Relaxed surfaces of MoWSe2S2 (P-6m2)

Miller indices refer to the conventional cell with roughly a = 3.2 Å, c = 12.6 Å. A slab's termination, or an adsorbate's site, needn't be the most stable one. Unless it was free, the lattice is the bulk crystal's, which may come from another functional.

A (0001) slab (1 Mo, 2 S, 2 Se and 1 W atoms), relaxed in r2SCAN+rVV10 with the first 2 atoms held:
6
Lattice="3.2323 0 0 -1.6162 2.7993 0 0 0 24.3718" pbc="T T F"
S 0 0 10.455
Se 0 1.866 13.637
S 0 0 7.372
W 0 1.866 8.912
Mo 0 0 15.32
Se 0 1.866 17.001

A (11-28) slab (20 Mo, 40 S, 40 Se and 20 W atoms), relaxed in r2SCAN+rVV10:
120
Lattice="11.1972 0 0 0 18.2032 0 0 0 26.2315" pbc="T T F"
Se 2.081 0.837 6.727
Se 7.655 0.498 7.082
Se 10.254 15.923 7.187
Se 4.638 16.709 7.342
S 2.757 6.698 7.447
S 5.43 9.287 7.37
S 8.638 6.83 7.601
Mo 0.211 17.993 7.669
S 10.957 9.883 7.761
W 1.654 8.657 7.933
Se 1.833 14.785 8.339
Se 7.445 14.843 8.345
Mo 8.421 17.141 8.496
Mo 2.321 17.16 8.487
S 5.647 5.8 8.616
S 0.083 5.628 8.727
W 4.443 7.913 8.655
W 10.367 7.834 8.793
Se 4.623 0.112 9.032
Se 10.232 13.585 9.611
Se 4.667 13.677 9.556
Mo 5.637 15.988 9.628
Se 10.256 0.189 9.748
Mo 11.161 15.915 9.672
S 2.845 4.536 9.815
S 8.416 4.555 9.786
W 7.556 6.808 9.784
S 8.509 8.973 9.821
W 1.894 6.737 9.886
S 2.775 9.058 9.898
Mo 2.788 14.848 10.732
S 5.63 7.919 10.787
Se 1.873 12.48 10.754
Se 7.443 12.467 10.76
Mo 8.379 14.821 10.757
Se 7.45 17.231 10.792
S 0.036 3.396 10.907
S 5.621 3.428 10.879
W 10.278 5.597 10.929
W 4.686 5.652 10.888
Se 1.816 17.226 10.851
S 0.015 7.817 11
Se 4.66 11.288 11.934
Se 10.253 11.282 11.932
Mo 5.563 13.648 11.933
Mo 11.173 13.626 11.948
Se 4.659 16.016 11.929
S 2.845 2.284 11.996
S 8.417 2.282 12.007
W 1.896 4.492 12.026
W 7.478 4.497 12.005
S 8.409 6.705 12.019
Se 10.229 15.954 11.998
S 2.859 6.704 12.072
S 5.625 1.132 13.125
S 0.027 1.155 13.092
W 4.702 3.362 13.116
W 10.287 3.362 13.116
S 0.027 5.569 13.14
S 5.625 5.592 13.107
Se 1.87 10.115 13.136
Se 7.445 10.114 13.119
Mo 2.791 12.464 13.116
Mo 8.375 12.464 13.116
Se 1.87 14.813 13.096
Se 7.445 14.813 13.113
S 2.859 0.02 14.159
S 8.409 0.019 14.213
W 1.896 2.232 14.206
W 7.478 2.227 14.227
S 2.845 4.44 14.235
S 8.417 4.442 14.225
Se 10.229 8.973 14.233
Se 4.659 8.911 14.303
Mo 5.563 11.279 14.298
Mo 11.173 11.301 14.283
Se 4.66 13.639 14.298
Se 10.253 13.645 14.299
S 0.015 17.11 15.232
W 4.686 1.072 15.344
W 10.278 1.127 15.303
S 0.036 3.328 15.324
S 5.621 3.295 15.353
Se 1.816 7.701 15.38
Se 7.45 7.696 15.44
S 5.63 17.008 15.444
Mo 2.788 10.079 15.499
Mo 8.379 10.106 15.474
Se 1.873 12.448 15.477
Se 7.443 12.46 15.471
S 2.775 15.869 16.333
W 1.894 18.19 16.345
S 2.845 2.188 16.417
S 8.416 2.169 16.446
S 8.509 15.954 16.411
W 7.556 18.119 16.447
Se 10.256 6.535 16.484
Mo 5.637 8.94 16.604
Mo 11.161 9.012 16.559
Se 10.232 11.342 16.621
Se 4.667 11.25 16.675
Se 4.623 6.611 17.2
W 10.367 17.093 17.438
S 0.083 1.096 17.505
S 5.647 0.924 17.615
W 4.443 17.014 17.577
Mo 2.321 7.767 17.744
Mo 8.421 7.786 17.735
Se 1.833 10.142 17.893
Se 7.445 10.084 17.886
W 1.654 16.27 18.298
S 10.957 15.044 18.47
Mo 0.211 6.934 18.563
S 8.638 18.097 18.63
S 2.757 0.026 18.785
Se 4.638 8.218 18.889
S 5.43 15.64 18.861
Se 10.254 9.004 19.044
Se 7.655 6.226 19.15
Se 2.081 5.887 19.505

A (10-15) slab (6 Mo, 12 S, 12 Se and 6 W atoms), relaxed in r2SCAN+rVV10 with the first 12 atoms held:
36
Lattice="3.2323 0 0 1.6162 18.976 0 0 0 24.9947" pbc="T T F"
Se 1.616 2.698 11.15
W 3.232 14.355 11.446
S 3.232 11.937 11.569
Se 3.232 7.036 11.742
Mo 3.232 4.523 11.761
S 1.616 16.085 11.954
Se 3.232 0.634 13.041
W 1.616 12.29 13.337
S 1.616 9.872 13.459
Se 1.616 4.971 13.633
Mo 1.616 2.458 13.652
S 3.232 14.02 13.844
Se 3.232 10.643 6.648
S 3.232 0.903 7.319
Se 1.616 7.067 7.281
S 3.232 15.992 7.769
W 3.232 18.311 7.898
Mo 3.232 8.814 8.044
Se 3.232 4.846 9.243
W 1.616 16.349 9.571
S 1.616 13.952 9.687
Mo 1.616 6.674 9.852
Se 1.616 9.267 9.879
S 3.232 18.13 10.147
Se 3.232 17.397 14.871
W 3.232 10.298 15.198
S 3.232 7.826 15.313
Mo 3.232 0.308 15.561
Se 3.232 2.836 15.551
S 1.616 12.016 15.724
W 1.616 8.32 17.013
Mo 3.232 17.216 17.228
Se 1.616 0.663 17.505
S 3.232 9.98 17.652
Se 1.616 15.478 17.753
S 1.616 6.73 18.41

A (10-13) slab (10 Mo, 20 S, 20 Se and 10 W atoms), relaxed in r2SCAN+rVV10 with the first 22 atoms held:
60
Lattice="6.4647 0 0 1.6162 15.3203 0 0 0 26.4463" pbc="T T F"
W 3.232 3.313 11.337
W 6.465 3.313 11.337
S 1.616 5.114 11.402
S 4.849 5.114 11.402
Se 1.616 8.798 11.585
Se 4.849 8.798 11.585
Mo 3.232 10.717 11.727
Mo 6.465 10.717 11.727
S 3.232 1 12.053
S 6.465 1 12.053
Se 1.616 11.613 13.43
Se 4.849 11.613 13.43
W 1.616 1.778 13.678
W 4.849 1.778 13.678
S 3.232 3.58 13.744
S 6.465 3.58 13.744
Se 3.232 7.264 13.927
Se 6.465 7.264 13.927
Mo 1.616 9.183 14.069
Mo 4.849 9.183 14.069
S 3.232 14.785 14.394
S 6.465 14.785 14.394
S 6.465 3.956 7.479
Se 3.232 13.501 7.702
S 3.232 5.718 7.798
Se 6.465 13.335 7.844
W 1.541 4.776 9.058
W 4.923 4.776 9.058
S 6.465 6.559 9.147
Se 3.232 10.309 9.181
Se 6.465 10.494 9.173
Mo 1.806 12.334 9.319
Mo 4.659 12.333 9.318
S 1.627 2.493 9.725
S 4.838 2.493 9.725
Se 6.464 13.16 10.958
Se 3.233 13.223 11.133
Se 3.232 10.038 15.802
Se 6.465 10.008 15.815
W 3.232 0.258 16.007
W 6.465 0.293 15.982
S 1.642 2.071 16.061
S 4.822 2.071 16.061
Se 1.648 5.587 16.257
Se 4.816 5.587 16.257
Mo 3.232 7.591 16.442
Mo 6.465 7.55 16.456
S 1.615 13.279 16.542
S 4.849 13.263 16.848
Se 1.609 8.434 18.247
Se 4.855 8.433 18.246
W 3.021 14.164 18.21
W 6.676 14.164 18.21
S 6.465 0.733 18.341
S 3.232 0.457 18.467
Mo 1.84 6.069 18.604
Mo 4.623 6.069 18.604
Se 6.464 4.552 19.22
S 1.617 13.109 19.776
Se 3.232 5.27 20.427
